Relaxed structures from a DFT study of the Ti adatom on Al-terminated D022 Al3Ti(001)

They can include metastable forms and reference structures, such as a clean host or a free molecule. Learned potentials proposed many of the starting structures, and made any amorphous part.

A slab (Al64Ti17), relaxed in r2SCAN with the first 32 atoms held:
81
Lattice="7.6493 -7.6493 0 7.6493 7.6493 0 0 0 24" pbc="T T F"
Al 7.649 -5.737 6.5
Al 5.737 -3.825 6.5
Al 9.562 -3.825 6.5
Al 3.825 -1.912 6.5
Al 7.649 -1.912 6.5
Al 11.474 -1.912 6.5
Al 1.912 0 6.5
Al 5.737 0 6.5
Al 9.562 0 6.5
Al 13.386 0 6.5
Al 3.825 1.912 6.5
Al 7.649 1.912 6.5
Al 11.474 1.912 6.5
Al 5.737 3.825 6.5
Al 9.562 3.825 6.5
Al 7.649 5.737 6.5
Ti 5.737 -5.737 8.64
Al 3.825 -3.825 8.64
Al 7.649 -3.825 8.64
Ti 1.912 -1.912 8.64
Ti 5.737 -1.912 8.64
Ti 9.562 -1.912 8.64
Al 0 0 8.64
Al 3.825 0 8.64
Al 7.649 0 8.64
Al 11.474 0 8.64
Ti 1.912 1.912 8.64
Ti 5.737 1.912 8.64
Ti 9.562 1.912 8.64
Al 3.825 3.825 8.64
Al 7.649 3.825 8.64
Ti 5.737 5.737 8.64
Al 7.663 -5.746 10.779
Al 5.743 -3.833 10.757
Al 9.557 -3.832 10.766
Al 3.815 -1.916 10.767
Al 7.645 -1.91 10.759
Al 11.475 -1.909 10.759
Al 1.916 0 10.778
Al 5.73 0 10.772
Al 9.555 0 10.761
Al 13.39 0 10.775
Al 3.816 1.916 10.767
Al 7.644 1.91 10.759
Al 11.475 1.909 10.759
Al 5.743 3.833 10.757
Al 9.557 3.832 10.766
Al 7.663 5.746 10.779
Al 9.548 -1.916 12.832
Al 9.548 1.916 12.833
Ti 7.653 -3.844 12.915
Ti 11.482 -3.808 12.867
Al 1.935 -1.883 12.947
Al 5.735 -1.939 12.857
Al 13.387 -1.902 12.873
Ti 3.831 0 12.914
Ti 11.463 0 12.935
Al 1.935 1.883 12.946
Al 5.734 1.939 12.858
Al 13.387 1.902 12.873
Ti 7.653 3.843 12.915
Ti 11.482 3.808 12.867
Ti 0.009 0 12.952
Ti 7.617 0 12.951
Al 7.696 -5.765 14.944
Al 5.756 -3.873 14.911
Al 9.566 -3.847 14.898
Al 3.869 -2.008 14.936
Al 11.428 -1.965 14.924
Al 7.625 -1.926 14.934
Al 9.555 -0.001 14.935
Al 7.627 1.926 14.935
Al 3.866 2.007 14.935
Al 11.426 1.966 14.925
Al 5.755 3.871 14.911
Al 9.566 3.85 14.899
Al 7.693 5.764 14.944
Al 5.629 0.001 14.99
Al 13.26 0.001 15.01
Ti 2.123 -0.003 15.26
Al 15.135 0 16.724

A slab (Al64Ti17), relaxed in r2SCAN with the first 32 atoms held:
81
Lattice="7.6493 -7.6493 0 7.6493 7.6493 0 0 0 24" pbc="T T F"
Al 7.649 -5.737 6.5
Al 5.737 -3.825 6.5
Al 9.562 -3.825 6.5
Al 3.825 -1.912 6.5
Al 7.649 -1.912 6.5
Al 11.474 -1.912 6.5
Al 1.912 0 6.5
Al 5.737 0 6.5
Al 9.562 0 6.5
Al 13.386 0 6.5
Al 3.825 1.912 6.5
Al 7.649 1.912 6.5
Al 11.474 1.912 6.5
Al 5.737 3.825 6.5
Al 9.562 3.825 6.5
Al 7.649 5.737 6.5
Ti 5.737 -5.737 8.64
Al 3.825 -3.825 8.64
Al 7.649 -3.825 8.64
Ti 1.912 -1.912 8.64
Ti 5.737 -1.912 8.64
Ti 9.562 -1.912 8.64
Al 0 0 8.64
Al 3.825 0 8.64
Al 7.649 0 8.64
Al 11.474 0 8.64
Ti 1.912 1.912 8.64
Ti 5.737 1.912 8.64
Ti 9.562 1.912 8.64
Al 3.825 3.825 8.64
Al 7.649 3.825 8.64
Ti 5.737 5.737 8.64
Al 7.663 -5.728 10.768
Al 5.729 -3.824 10.758
Al 9.562 -3.821 10.768
Al 3.806 -1.913 10.78
Al 7.641 -1.913 10.765
Al 11.482 -1.913 10.765
Al 1.912 -0.002 10.78
Al 5.728 0.001 10.765
Al 9.562 -0.009 10.763
Al 13.395 0.001 10.766
Al 3.811 1.921 10.768
Al 7.658 1.907 10.761
Al 11.466 1.907 10.761
Al 5.745 3.826 10.758
Al 9.562 3.829 10.784
Al 7.668 5.737 10.78
Al 5.734 -5.724 12.835
Al 5.739 1.925 12.835
Ti 7.658 -7.637 12.919
Ti 7.64 -3.806 12.895
Ti 11.483 -3.807 12.895
Al 5.714 -1.913 12.852
Al 9.562 -1.917 12.867
Ti 3.816 0.012 12.919
Ti 7.638 -0.017 12.913
Ti 11.486 -0.017 12.913
Al 1.912 1.905 12.918
Al 9.562 1.899 12.874
Ti 7.667 3.819 12.915
Ti 11.457 3.819 12.915
Al 5.76 5.736 12.852
Al 1.912 -1.883 13.053
Al 7.54 -5.676 14.947
Al 5.697 -3.764 14.89
Al 5.697 -0.037 14.934
Al 13.427 -0.037 14.934
Al 7.574 1.888 14.911
Al 11.549 1.888 14.911
Al 3.933 1.972 14.947
Al 5.776 3.884 14.89
Al 9.562 -3.958 14.999
Al 3.764 -1.885 14.984
Al 7.67 -1.932 14.958
Al 11.453 -1.932 14.958
Al 9.562 0.043 14.953
Al 7.709 5.764 14.984
Al 9.562 3.71 15.099
Ti 1.911 0.178 15.237
Al 9.561 5.656 16.81

A slab (Al64Ti17), relaxed in r2SCAN with the first 32 atoms held:
81
Lattice="7.6493 -7.6493 0 7.6493 7.6493 0 0 0 24" pbc="T T F"
Al 7.649 -5.737 6.5
Al 5.737 -3.825 6.5
Al 9.562 -3.825 6.5
Al 3.825 -1.912 6.5
Al 7.649 -1.912 6.5
Al 11.474 -1.912 6.5
Al 1.912 0 6.5
Al 5.737 0 6.5
Al 9.562 0 6.5
Al 13.386 0 6.5
Al 3.825 1.912 6.5
Al 7.649 1.912 6.5
Al 11.474 1.912 6.5
Al 5.737 3.825 6.5
Al 9.562 3.825 6.5
Al 7.649 5.737 6.5
Ti 5.737 -5.737 8.64
Al 3.825 -3.825 8.64
Al 7.649 -3.825 8.64
Ti 1.912 -1.912 8.64
Ti 5.737 -1.912 8.64
Ti 9.562 -1.912 8.64
Al 0 0 8.64
Al 3.825 0 8.64
Al 7.649 0 8.64
Al 11.474 0 8.64
Ti 1.912 1.912 8.64
Ti 5.737 1.912 8.64
Ti 9.562 1.912 8.64
Al 3.825 3.825 8.64
Al 7.649 3.825 8.64
Ti 5.737 5.737 8.64
Al 7.65 -5.732 10.772
Al 5.742 -3.824 10.772
Al 9.558 -3.824 10.772
Al 3.828 -1.915 10.762
Al 7.65 -1.917 10.772
Al 11.471 -1.915 10.762
Al 1.91 0.003 10.762
Al 5.74 -0.003 10.762
Al 9.559 -0.003 10.762
Al 13.389 0.003 10.762
Al 3.822 1.915 10.762
Al 7.649 1.912 10.759
Al 11.477 1.915 10.762
Al 5.737 3.825 10.759
Al 9.561 3.825 10.759
Al 7.649 5.737 10.759
Al 1.916 -1.909 12.837
Al 13.383 -1.909 12.837
Al 5.734 1.909 12.837
Al 9.565 1.909 12.836
Ti 7.65 -7.638 12.924
Al 5.738 -5.736 12.877
Ti 3.835 -3.824 12.924
Ti 7.65 -3.824 12.935
Ti 11.464 -3.825 12.925
Al 5.738 -1.913 12.877
Al 9.562 -1.912 12.877
Ti 3.825 0 12.883
Ti 7.65 -0.011 12.924
Ti 11.475 0.001 12.883
Al 1.913 1.913 12.877
Ti 7.649 3.825 12.916
Al 3.812 -1.895 14.918
Al 11.488 -1.894 14.918
Al 1.93 -0.014 14.918
Al 5.72 0.014 14.918
Al 9.58 0.013 14.918
Al 13.369 -0.013 14.918
Al 3.838 1.895 14.918
Al 7.65 1.902 14.916
Al 11.461 1.895 14.918
Al 5.727 3.824 14.916
Al 9.572 3.825 14.915
Al 7.649 5.748 14.915
Al 7.65 -5.787 15.011
Al 5.687 -3.825 15.011
Al 9.613 -3.824 15.011
Al 7.65 -1.861 15.011
Ti 7.65 -3.825 16.707

A slab (Al64Ti17), relaxed in r2SCAN with the first 32 atoms held:
81
Lattice="7.6493 -7.6493 0 7.6493 7.6493 0 0 0 24" pbc="T T F"
Al 7.649 -5.737 6.5
Al 5.737 -3.825 6.5
Al 9.562 -3.825 6.5
Al 3.825 -1.912 6.5
Al 7.649 -1.912 6.5
Al 11.474 -1.912 6.5
Al 1.912 0 6.5
Al 5.737 0 6.5
Al 9.562 0 6.5
Al 13.386 0 6.5
Al 3.825 1.912 6.5
Al 7.649 1.912 6.5
Al 11.474 1.912 6.5
Al 5.737 3.825 6.5
Al 9.562 3.825 6.5
Al 7.649 5.737 6.5
Ti 5.737 -5.737 8.64
Al 3.825 -3.825 8.64
Al 7.649 -3.825 8.64
Ti 1.912 -1.912 8.64
Ti 5.737 -1.912 8.64
Ti 9.562 -1.912 8.64
Al 0 0 8.64
Al 3.825 0 8.64
Al 7.649 0 8.64
Al 11.474 0 8.64
Ti 1.912 1.912 8.64
Ti 5.737 1.912 8.64
Ti 9.562 1.912 8.64
Al 3.825 3.825 8.64
Al 7.649 3.825 8.64
Ti 5.737 5.737 8.64
Al 7.654 -5.737 10.777
Al 5.739 -3.827 10.76
Al 9.562 -3.83 10.777
Al 3.823 -1.91 10.76
Al 7.651 -1.914 10.76
Al 11.472 -1.914 10.76
Al 1.912 0.005 10.777
Al 5.735 0.002 10.76
Al 9.562 0.002 10.762
Al 13.388 0.002 10.76
Al 3.82 1.912 10.777
Al 7.651 1.912 10.762
Al 11.472 1.912 10.762
Al 5.735 3.823 10.76
Al 9.562 3.823 10.762
Al 7.651 5.739 10.76
Al 5.737 -1.912 12.827
Al 5.737 5.737 12.827
Al 5.746 -5.737 12.861
Ti 7.648 -3.824 12.911
Al 1.912 -1.902 12.861
Al 9.562 -1.922 12.861
Ti 3.826 -0.001 12.91
Ti 7.652 0.002 12.905
Ti 11.471 0.002 12.905
Al 5.728 1.912 12.861
Al 9.562 1.912 12.864
Ti 3.826 3.825 12.91
Ti 7.652 3.822 12.905
Ti 11.471 3.822 12.905
Ti 7.648 7.649 12.91
Al 1.913 1.912 12.994
Al 5.74 -3.812 14.905
Al 3.836 -1.909 14.904
Al 7.637 -1.916 14.904
Al 11.486 -1.916 14.905
Al 5.734 -0.013 14.905
Al 9.561 -0.009 14.939
Al 13.39 -0.013 14.905
Al 7.64 1.912 14.938
Al 11.484 1.912 14.939
Al 5.734 3.838 14.905
Al 9.562 3.833 14.939
Al 7.638 5.741 14.904
Al 7.633 -5.737 15.062
Al 9.562 -3.809 15.061
Al 1.913 -0.016 15.061
Al 3.841 1.913 15.062
Ti 1.912 1.913 16.909
